Relaxed structures: F-43m ZnSe(110) on Pca21 Bi2MoO6(100)

4 cells of ZnSe(110) on 1 of Bi2MoO6(100), with [001] along [001]; the film is strained by +1.4% and −3.0% in the plane and +1.1% along its normal. The learned potential PET-MAD placed the film on the substrate, for up to three pairs of terminations. DFT then relaxed up to 6 Å on each side of the interface, with the rest of the substrate held and the rest of the film rigid, and the same atoms of each slab alone.

The interface (28 Bi, 14 Mo, 84 O, 40 Se and 40 Zn atoms), relaxed in r2SCAN+rVV10:
206
Lattice="5.4732 0 0 0 16.1837 0 0 0 53.76" pbc="T T F"
O 1.624 3.781 7.31
O 3.43 8.178 7.417
O 3.705 16.052 7.508
O 3.981 12.137 7.689
O 3.804 5.355 8.019
O 0.824 13.597 7.99
Bi 5.026 7.144 8.149
Bi 5.065 1.064 8.552
Mo 2.658 4.096 8.621
O 0.509 10.443 8.577
Mo 5.419 12.181 8.64
Bi 2.826 14.689 8.839
Bi 2.803 9.565 8.924
O 3.338 2.436 9.018
O 1.487 16.095 9.841
O 1.557 4.737 9.856
O 4.358 8.046 9.97
O 1.954 12.257 9.95
O 1.628 8.136 10.062
O 4.222 16.116 10.159
O 4.722 12.564 10.269
O 4.208 4.489 10.507
O 0.53 2.418 10.876
Bi 2.562 1.271 11.237
O 3.418 10.359 11.162
Bi 0.109 9.263 11.374
Mo 2.841 12.104 11.448
Mo 0.1 4.115 11.505
Bi 2.722 6.794 11.504
Bi 5.439 14.885 11.619
O 3.192 13.905 11.826
O 0.62 5.869 11.921
O 2.038 3.732 12.591
O 1.507 11.815 12.575
O 1.528 0.029 12.733
O 4.361 8.111 12.755
O 4.282 0.02 12.873
O 1.613 8.12 12.862
O 4.769 3.781 13.061
O 4.203 11.854 13.158
O 0.512 13.889 13.819
O 3.339 5.826 13.889
Mo 2.839 4.055 14.144
Bi 0.076 6.828 14.096
Bi 2.755 14.916 14.078
Mo 0.102 12.129 14.239
Bi 0.018 1.268 14.305
Bi 2.813 9.356 14.286
O 0.602 10.358 14.493
O 3.249 2.294 14.563
O 1.467 4.33 15.224
O 2.032 12.403 15.321
O 4.35 8.064 15.52
O 1.545 16.163 15.509
O 1.613 8.064 15.599
O 4.282 16.163 15.61
O 4.769 12.403 15.799
O 4.203 4.33 15.895
O 0.512 2.294 16.556
O 3.339 10.358 16.626
Bi 2.755 1.268 16.815
Bi 0.076 9.356 16.833
Mo 2.839 12.129 16.881
Mo 0.102 4.055 16.976
Bi 2.813 6.828 17.023
Bi 0.018 14.916 17.042
O 0.602 5.826 17.231
O 3.249 13.889 17.3
O 1.467 11.854 17.961
O 2.032 3.781 18.058
O 1.545 0.02 18.246
O 4.282 0.02 18.348
O 1.613 8.12 18.336
O 4.35 8.12 18.258
O 4.769 3.781 18.536
O 4.203 11.854 18.633
O 0.512 13.889 19.294
O 3.339 5.826 19.363
Mo 2.839 4.055 19.618
Bi 0.076 6.828 19.57
Bi 2.755 14.916 19.552
Mo 0.102 12.129 19.713
Bi 0.018 1.268 19.779
Bi 2.813 9.356 19.761
O 3.249 2.294 20.037
O 0.602 10.358 19.968
O 1.467 4.33 20.698
O 2.032 12.403 20.795
O 1.555 16.167 20.993
O 1.674 8.053 21.089
O 4.355 8.075 21.051
O 4.701 12.409 21.231
O 4.28 16.177 21.162
O 4.207 4.36 21.292
O 0.453 2.271 21.967
Bi 2.752 1.29 22.275
Mo 0.078 4.038 22.403
Mo 2.793 12.203 22.374
Bi 2.913 6.792 22.454
Bi 0.151 9.271 22.503
O 3.413 10.533 22.628
O 0.665 5.785 22.699
Bi 0.038 15.024 22.705
O 3.373 13.768 23.05
O 1.237 12.081 23.251
O 1.895 3.601 23.537
O 1.621 0.08 23.762
O 1.68 7.986 23.78
O 4.694 3.85 23.914
O 4.413 8.005 23.876
O 4.369 0.083 24.13
O 0.746 10.258 24.775
O 0.685 13.898 24.79
O 3.179 5.712 24.91
Bi 0.232 6.62 25.003
Mo 2.653 3.993 25.097
Mo 0.374 12.075 25.135
O 4.126 12.007 25.192
Bi 0.127 1.442 25.341
Bi 2.598 14.988 25.306
Bi 2.58 9.234 25.392
O 3.406 2.463 25.558
O 1.304 4.107 26.252
O 1.274 7.953 26.428
O 1.282 16.169 26.483
O 1.178 12.053 26.689
Se 4.463 5.945 27.913
Se 4.352 9.928 28.045
Se 4.362 14.06 28.05
Se 4.725 1.814 28.11
Zn 0.395 3.99 28.129
Zn 0.352 7.992 28.198
Zn 0.473 15.873 28.279
Zn 0.11 11.995 28.408
Se 1.88 3.922 30.05
Zn 3.243 5.957 30.038
Zn 3.197 1.871 30.06
Se 1.796 7.92 30.129
Zn 3.137 9.946 30.119
Zn 3.197 13.988 30.144
Se 1.775 11.985 30.155
Se 1.879 16.022 30.2
Se 4.563 1.9 32.105
Zn 0.494 3.906 32.093
Se 4.559 5.906 32.106
Zn 0.435 7.933 32.146
Se 4.539 9.956 32.127
Zn 0.435 11.972 32.168
Se 4.57 14.006 32.152
Zn 0.431 16.05 32.152
Zn 3.195 1.873 34.147
Se 1.827 3.896 34.147
Zn 3.195 5.919 34.147
Se 1.827 7.942 34.147
Zn 3.195 9.965 34.147
Se 1.827 11.988 34.147
Zn 3.195 14.011 34.147
Se 1.827 16.034 34.147
Se 4.563 1.873 36.166
Zn 0.458 3.896 36.166
Se 4.563 5.919 36.166
Zn 0.458 7.942 36.166
Se 4.563 9.965 36.166
Zn 0.458 11.988 36.166
Se 4.563 14.011 36.166
Zn 0.458 16.034 36.166
Zn 3.195 1.873 38.184
Se 1.827 3.896 38.184
Zn 3.195 5.919 38.184
Se 1.827 7.942 38.184
Zn 3.195 9.965 38.184
Se 1.827 11.988 38.184
Zn 3.195 14.011 38.184
Se 1.827 16.034 38.184
Se 4.563 1.873 40.202
Zn 0.458 3.896 40.202
Se 4.563 5.919 40.202
Zn 0.458 7.942 40.202
Se 4.563 9.965 40.202
Zn 0.458 11.988 40.202
Se 4.563 14.011 40.202
Zn 0.458 16.034 40.202
Zn 3.182 1.88 42.193
Se 1.81 3.902 42.237
Zn 3.182 5.926 42.193
Se 1.81 7.948 42.237
Zn 3.182 9.972 42.193
Se 1.81 11.994 42.237
Zn 3.182 14.018 42.193
Se 1.81 16.04 42.237
Se 4.569 1.883 44.208
Se 4.569 5.929 44.208
Se 4.569 9.975 44.208
Se 4.569 14.021 44.208
Zn 0.473 3.907 44.314
Zn 0.473 7.953 44.314
Zn 0.473 11.999 44.314
Zn 0.473 16.044 44.314
Zn 2.783 1.884 45.792
Zn 2.783 5.93 45.792
Zn 2.783 9.976 45.792
Zn 2.783 14.022 45.792
Se 1.692 3.907 46.416
Se 1.692 7.953 46.416
Se 1.692 11.999 46.416
Se 1.692 16.045 46.416

The strained slab of F-43m ZnSe(110) alone (40 Se and 40 Zn atoms), relaxed in r2SCAN+rVV10:
80
Lattice="5.4732 0 0 0 16.1837 0 0 0 32" pbc="T T F"
Se 4.418 1.882 6.757
Se 4.418 5.926 6.757
Se 4.416 9.973 6.755
Se 4.417 14.019 6.756
Zn 0.038 3.904 7.379
Zn 0.037 7.95 7.38
Zn 0.036 11.996 7.381
Zn 0.037 16.042 7.381
Zn 3.204 1.881 8.862
Zn 3.203 5.926 8.862
Zn 3.203 9.972 8.862
Zn 3.203 14.018 8.862
Se 1.823 3.902 8.966
Se 1.823 7.949 8.967
Se 1.823 11.995 8.967
Se 1.824 16.041 8.967
Se 4.542 1.878 10.939
Se 4.541 5.923 10.939
Se 4.54 9.97 10.938
Se 4.54 14.016 10.939
Zn 0.442 3.901 10.985
Zn 0.441 7.947 10.985
Zn 0.441 11.993 10.985
Zn 0.442 16.039 10.985
Zn 3.194 1.875 12.976
Se 1.826 3.898 12.976
Zn 3.194 5.92 12.976
Se 1.826 7.944 12.976
Zn 3.194 9.966 12.976
Se 1.826 11.989 12.976
Zn 3.194 14.012 12.976
Se 1.826 16.035 12.976
Se 4.562 1.875 14.995
Zn 0.458 3.898 14.995
Se 4.562 5.92 14.995
Zn 0.458 7.944 14.995
Se 4.562 9.966 14.995
Zn 0.458 11.989 14.995
Se 4.562 14.012 14.995
Zn 0.458 16.035 14.995
Zn 3.194 1.875 17.013
Se 1.826 3.898 17.013
Zn 3.194 5.92 17.013
Se 1.826 7.944 17.013
Zn 3.194 9.966 17.013
Se 1.826 11.989 17.013
Zn 3.194 14.012 17.013
Se 1.826 16.035 17.013
Se 4.562 1.875 19.031
Zn 0.458 3.898 19.031
Se 4.562 5.92 19.031
Zn 0.458 7.944 19.031
Se 4.562 9.966 19.031
Zn 0.458 11.989 19.031
Se 4.562 14.012 19.031
Zn 0.458 16.035 19.031
Zn 3.181 1.881 21.022
Zn 3.181 5.927 21.022
Zn 3.181 9.973 21.022
Zn 3.181 14.019 21.022
Se 1.809 3.904 21.066
Se 1.809 7.949 21.066
Se 1.809 11.995 21.066
Se 1.809 16.041 21.066
Se 4.568 1.885 23.037
Se 4.568 5.931 23.037
Se 4.568 9.976 23.037
Se 4.568 14.022 23.037
Zn 0.472 3.908 23.143
Zn 0.472 7.954 23.143
Zn 0.472 12 23.143
Zn 0.472 16.046 23.143
Zn 2.782 1.885 24.621
Zn 2.782 5.931 24.621
Zn 2.782 9.977 24.621
Zn 2.782 14.023 24.621
Se 1.691 3.908 25.245
Se 1.691 7.954 25.245
Se 1.691 12 25.245
Se 1.691 16.046 25.245

The interface (28 Bi, 14 Mo, 84 O, 40 Se and 40 Zn atoms), relaxed in r2SCAN+rVV10:
206
Lattice="5.4732 0 0 0 16.1837 0 0 0 53.76" pbc="T T F"
O 1.388 3.936 7.237
O 3.586 8.004 7.319
O 0.902 16.088 7.35
O 3.848 11.896 7.7
O 0.733 13.335 7.654
O 3.807 5.182 7.932
Bi 5.079 6.893 8.146
Bi 2.241 14.816 8.217
Mo 2.512 4.048 8.517
Mo 5.298 12.094 8.604
Bi 0.128 1.257 8.808
Bi 2.868 9.384 8.813
O 0.443 10.417 8.78
O 2.944 2.338 8.854
O 1.526 4.748 9.837
O 4.346 7.994 9.898
O 1.915 12.646 9.855
O 1.549 16.076 9.919
O 1.623 8.059 10.018
O 4.31 16.15 9.974
O 4.697 12.695 10.18
O 4.221 4.329 10.395
O 0.606 2.365 10.896
O 3.387 10.49 10.892
Bi 2.805 1.182 11.236
Bi 0.122 9.237 11.275
Mo 2.813 12.214 11.305
Mo 0.114 4.093 11.433
Bi 2.712 6.739 11.475
Bi 5.445 14.879 11.505
O 3.238 13.934 11.847
O 0.563 5.871 11.851
O 1.498 11.825 12.423
O 2.051 3.772 12.511
O 1.563 0.031 12.675
O 4.346 8.113 12.677
O 4.282 0.02 12.797
O 1.613 8.12 12.785
O 4.769 3.781 12.985
O 4.203 11.854 13.082
O 0.512 13.889 13.743
O 3.339 5.826 13.812
Bi 0.076 6.828 14.02
Bi 2.755 14.916 14.001
Mo 2.839 4.055 14.067
Bi 0.018 1.268 14.228
Bi 2.813 9.356 14.21
Mo 0.102 12.129 14.162
O 0.602 10.358 14.417
O 3.249 2.294 14.486
O 1.467 4.33 15.147
O 2.032 12.403 15.244
O 4.35 8.064 15.444
O 1.545 16.163 15.432
O 1.613 8.064 15.523
O 4.282 16.163 15.534
O 4.769 12.403 15.722
O 4.203 4.33 15.819
O 0.512 2.294 16.48
O 3.339 10.358 16.549
Bi 2.755 1.268 16.738
Bi 0.076 9.356 16.757
Mo 2.839 12.129 16.804
Mo 0.102 4.055 16.899
Bi 2.813 6.828 16.947
Bi 0.018 14.916 16.965
O 0.602 5.826 17.154
O 3.249 13.889 17.224
O 1.467 11.854 17.885
O 2.032 3.781 17.982
O 1.545 0.02 18.17
O 4.35 8.12 18.181
O 4.282 0.02 18.271
O 1.613 8.12 18.26
O 4.769 3.781 18.459
O 4.203 11.854 18.556
O 0.512 13.889 19.217
O 3.339 5.826 19.287
Mo 2.839 4.055 19.541
Bi 0.076 6.828 19.494
Bi 2.755 14.916 19.475
Mo 0.102 12.129 19.636
Bi 0.018 1.268 19.703
Bi 2.813 9.356 19.684
O 0.602 10.358 19.891
O 3.249 2.294 19.961
O 1.467 4.33 20.622
O 2.032 12.403 20.719
O 4.325 8.048 20.927
O 1.593 8.088 21.046
O 1.544 16.112 20.965
O 4.311 16.119 21.035
O 4.229 4.331 21.213
O 4.759 12.422 21.183
O 0.478 2.229 21.895
O 3.234 10.339 21.957
Bi 2.732 1.243 22.235
Mo 0.101 4.005 22.308
Bi 5.462 9.321 22.291
Mo 2.805 12.101 22.287
Bi 2.769 6.884 22.444
Bi 0.076 14.942 22.48
O 0.62 5.77 22.641
O 3.372 13.81 22.904
O 1.331 12.025 23.203
O 2.061 3.602 23.33
O 4.293 8.031 23.676
O 4.342 0.097 23.778
O 4.721 3.77 23.818
O 1.638 0.015 23.871
O 1.519 8.052 23.854
O 4.137 11.426 24.033
Bi 0.02 6.669 24.814
O 0.093 13.763 24.848
Mo 2.658 3.984 24.977
O 3.157 5.718 25.015
Bi 3.1 14.944 25.015
Mo 5.383 12.014 25.129
Bi 5.393 1.417 25.322
O 1.324 10.892 25.369
O 3.532 2.597 25.745
O 1.155 3.976 25.829
Bi 2.238 9.065 25.861
O 0.317 8.235 26.317
O 4.458 16.089 26.444
O 4.603 11.917 26.699
Se 1.562 14.014 28
Se 1.42 1.694 28.066
Se 1.67 5.881 28.166
Zn 5.438 15.854 28.171
Zn 0.356 7.902 28.346
Se 1.581 10.018 28.445
Zn 0.22 12.053 28.388
Zn 0.514 3.839 28.564
Zn 2.806 1.757 30.113
Zn 2.727 13.987 30.123
Se 4.192 3.812 30.187
Zn 2.863 5.882 30.245
Se 4.273 7.879 30.211
Se 4.167 15.948 30.218
Se 4.224 12.025 30.286
Zn 3.008 9.94 30.373
Se 1.494 1.818 32.203
Zn 0.093 3.812 32.222
Zn 0.151 7.877 32.25
Se 1.489 13.988 32.234
Zn 0.1 15.993 32.218
Se 1.484 5.84 32.25
Se 1.487 9.924 32.27
Zn 0.146 11.978 32.27
Zn 2.856 1.823 34.256
Se 4.224 3.846 34.256
Zn 2.856 5.869 34.256
Se 4.224 7.892 34.256
Zn 2.856 9.915 34.256
Se 4.224 11.938 34.256
Zn 2.856 13.961 34.256
Se 4.224 15.984 34.256
Se 1.488 1.823 36.274
Zn 0.119 3.846 36.274
Se 1.488 5.869 36.274
Zn 0.119 7.892 36.274
Se 1.488 9.915 36.274
Zn 0.119 11.938 36.274
Se 1.488 13.961 36.274
Zn 0.119 15.984 36.274
Zn 2.856 1.823 38.292
Se 4.224 3.846 38.292
Zn 2.856 5.869 38.292
Se 4.224 7.892 38.292
Zn 2.856 9.915 38.292
Se 4.224 11.938 38.292
Zn 2.856 13.961 38.292
Se 4.224 15.984 38.292
Se 1.488 1.823 40.311
Zn 0.119 3.846 40.311
Se 1.488 5.869 40.311
Zn 0.119 7.892 40.311
Se 1.488 9.915 40.311
Zn 0.119 11.938 40.311
Se 1.488 13.961 40.311
Zn 0.119 15.984 40.311
Zn 2.869 1.83 42.302
Se 4.241 3.852 42.346
Zn 2.869 5.876 42.302
Se 4.241 7.898 42.346
Zn 2.869 9.922 42.302
Se 4.241 11.944 42.346
Zn 2.869 13.967 42.302
Se 4.241 15.99 42.346
Se 1.482 1.833 44.316
Se 1.482 5.879 44.316
Se 1.482 9.925 44.316
Se 1.482 13.971 44.316
Zn 0.104 3.857 44.423
Zn 0.104 7.902 44.423
Zn 0.104 11.948 44.423
Zn 0.104 15.994 44.423
Zn 3.268 1.834 45.901
Zn 3.268 5.88 45.901
Zn 3.268 9.926 45.901
Zn 3.268 13.972 45.901
Se 4.359 3.857 46.525
Se 4.359 7.903 46.525
Se 4.359 11.949 46.525
Se 4.359 15.995 46.525

The interface (28 Bi, 14 Mo, 84 O, 40 Se and 40 Zn atoms), relaxed in r2SCAN+rVV10:
206
Lattice="5.4732 0 0 0 16.1837 0 0 0 53.76" pbc="T T F"
O 0.641 2.631 6.511
O 3.973 4.407 6.557
Bi 2.608 1.427 7.447
Mo 5.419 3.985 7.41
O 0.845 5.534 7.603
Bi 2.945 6.802 7.641
O 1.353 0.148 8.516
O 2.049 3.17 8.656
O 4.317 8.051 8.718
O 3.936 0.397 8.783
O 1.659 8 8.794
O 4.774 3.413 9
O 4.006 11.87 9.165
O 0.697 13.583 9.308
O 3.322 5.587 9.375
Bi 2.605 14.966 9.778
Bi 0.158 6.933 9.995
Bi 5.423 1.206 10.133
Mo 2.899 3.902 10.115
Bi 2.876 9.364 10.116
Mo 5.433 12.153 10.101
O 0.657 10.473 10.259
O 3.328 2.275 10.746
O 1.552 4.372 11.122
O 2 12.529 11.271
O 1.579 16.036 11.343
O 4.366 8.083 11.427
O 1.621 8.087 11.486
O 4.278 16.048 11.488
O 4.264 4.445 11.725
O 4.766 12.605 11.702
O 0.501 2.339 12.44
O 3.389 10.415 12.423
Bi 2.804 1.132 12.732
Bi 0.058 9.381 12.745
Mo 2.824 12.169 12.762
Mo 0.102 4.055 12.891
Bi 2.813 6.828 12.938
Bi 0.018 14.916 12.957
O 0.602 5.826 13.145
O 3.249 13.889 13.215
O 1.467 11.854 13.876
O 2.032 3.781 13.973
O 1.545 0.02 14.161
O 4.35 8.12 14.172
O 4.282 0.02 14.262
O 1.613 8.12 14.251
O 4.769 3.781 14.45
O 4.203 11.854 14.547
O 0.512 13.889 15.208
O 3.339 5.826 15.278
Mo 2.839 4.055 15.533
Bi 0.076 6.828 15.485
Bi 2.755 14.916 15.467
Mo 0.102 12.129 15.628
Bi 0.018 1.268 15.694
Bi 2.813 9.356 15.675
O 0.602 10.358 15.883
O 3.249 2.294 15.952
O 1.467 4.33 16.613
O 2.032 12.403 16.71
O 4.35 8.064 16.91
O 1.545 16.163 16.898
O 1.613 8.064 16.988
O 4.282 16.163 17
O 4.769 12.403 17.188
O 4.203 4.33 17.285
O 0.512 2.294 17.945
O 3.339 10.358 18.015
Bi 2.755 1.268 18.204
Bi 0.076 9.356 18.222
Mo 2.839 12.129 18.27
Mo 0.102 4.055 18.365
Bi 2.813 6.828 18.413
Bi 0.018 14.916 18.431
O 0.602 5.826 18.62
O 3.249 13.889 18.689
O 2.032 3.781 19.447
O 1.467 11.854 19.35
O 1.545 0.02 19.635
O 4.35 8.12 19.647
O 4.282 0.02 19.737
O 1.613 8.12 19.725
O 4.769 3.781 19.925
O 4.203 11.854 20.022
O 0.512 13.889 20.683
O 3.339 5.826 20.752
Bi 2.705 14.794 20.93
Mo 2.812 4.048 21.016
Bi 0.059 6.859 20.963
Bi 2.796 9.384 21.138
Mo 0.088 12.149 21.134
Bi 0.04 1.119 21.163
O 3.229 2.318 21.439
O 0.663 10.415 21.431
O 1.452 4.378 22.119
O 2.006 12.61 22.248
O 4.368 8.13 22.417
O 1.541 16.002 22.424
O 1.635 8.114 22.463
O 4.294 15.999 22.54
O 4.716 12.483 22.615
O 4.184 4.324 22.812
O 0.572 2.272 23.271
O 3.35 10.461 23.707
Bi 2.737 1.107 23.755
Mo 0.07 3.909 23.82
Bi 0.192 9.363 23.811
Bi 2.945 6.965 23.886
Mo 2.682 12.134 23.857
Bi 5.409 14.862 24.036
O 0.594 5.614 24.314
O 3.494 13.516 24.648
O 1.249 11.894 24.798
O 1.339 0.164 25.137
O 1.89 3.55 25.096
O 4.452 8.025 25.123
O 1.624 8.087 25.155
O 4.207 0.064 25.253
O 4.689 3.216 25.317
O 3.774 5.489 25.99
Bi 0.261 6.776 26.218
Bi 0.008 1.239 26.403
Mo 2.937 3.932 26.451
O 3.096 2.208 27.135
O 1.972 4.72 27.71
Se 4.615 11.838 28.672
Se 4.347 7.77 28.837
Se 4.547 15.88 28.854
Se 4.791 3.849 28.995
Zn 3.387 1.878 29.093
Zn 3.15 5.601 29.167
Zn 3.412 9.909 29.331
Zn 3.465 13.794 29.322
Zn 0.272 7.785 30.84
Zn 0.309 11.875 30.827
Se 1.798 1.769 30.93
Zn 0.402 15.963 30.886
Se 1.665 9.84 30.951
Se 1.728 13.884 30.954
Zn 0.452 3.808 31.082
Se 1.733 5.855 31.074
Se 4.486 11.872 32.931
Se 4.513 15.906 32.941
Zn 3.125 1.73 32.977
Se 4.462 3.778 33.011
Zn 3.162 5.848 33.025
Se 4.494 7.872 32.959
Zn 3.082 9.864 32.967
Zn 3.118 13.892 32.983
Se 1.742 1.765 34.99
Zn 0.374 3.788 34.99
Se 1.742 5.811 34.99
Zn 0.374 7.833 34.99
Se 1.742 9.857 34.99
Zn 0.374 11.879 34.99
Se 1.742 13.902 34.99
Zn 0.374 15.925 34.99
Zn 3.11 1.765 37.008
Se 4.479 3.788 37.008
Zn 3.11 5.811 37.008
Se 4.479 7.833 37.008
Zn 3.11 9.857 37.008
Se 4.479 11.879 37.008
Zn 3.11 13.902 37.008
Se 4.479 15.925 37.008
Se 1.742 1.765 39.027
Zn 0.374 3.788 39.027
Se 1.742 5.811 39.027
Zn 0.374 7.833 39.027
Se 1.742 9.857 39.027
Zn 0.374 11.879 39.027
Se 1.742 13.902 39.027
Zn 0.374 15.925 39.027
Zn 3.11 1.765 41.045
Se 4.479 3.788 41.045
Zn 3.11 5.811 41.045
Se 4.479 7.833 41.045
Zn 3.11 9.857 41.045
Se 4.479 11.879 41.045
Zn 3.11 13.902 41.045
Se 4.479 15.925 41.045
Zn 0.387 3.794 43.036
Zn 0.387 7.84 43.036
Zn 0.387 11.886 43.036
Zn 0.387 15.932 43.036
Se 1.758 1.77 43.08
Se 1.758 5.816 43.08
Se 1.758 9.862 43.08
Se 1.758 13.908 43.08
Se 4.473 3.797 45.05
Se 4.473 7.843 45.05
Se 4.473 11.889 45.05
Se 4.473 15.935 45.05
Zn 3.095 1.775 45.157
Zn 3.095 5.821 45.157
Zn 3.095 9.867 45.157
Zn 3.095 13.913 45.157
Zn 0.785 3.798 46.635
Zn 0.785 7.844 46.635
Zn 0.785 11.89 46.635
Zn 0.785 15.936 46.635
Se 1.876 1.775 47.259
Se 1.876 5.821 47.259
Se 1.876 9.867 47.259
Se 1.876 13.913 47.259
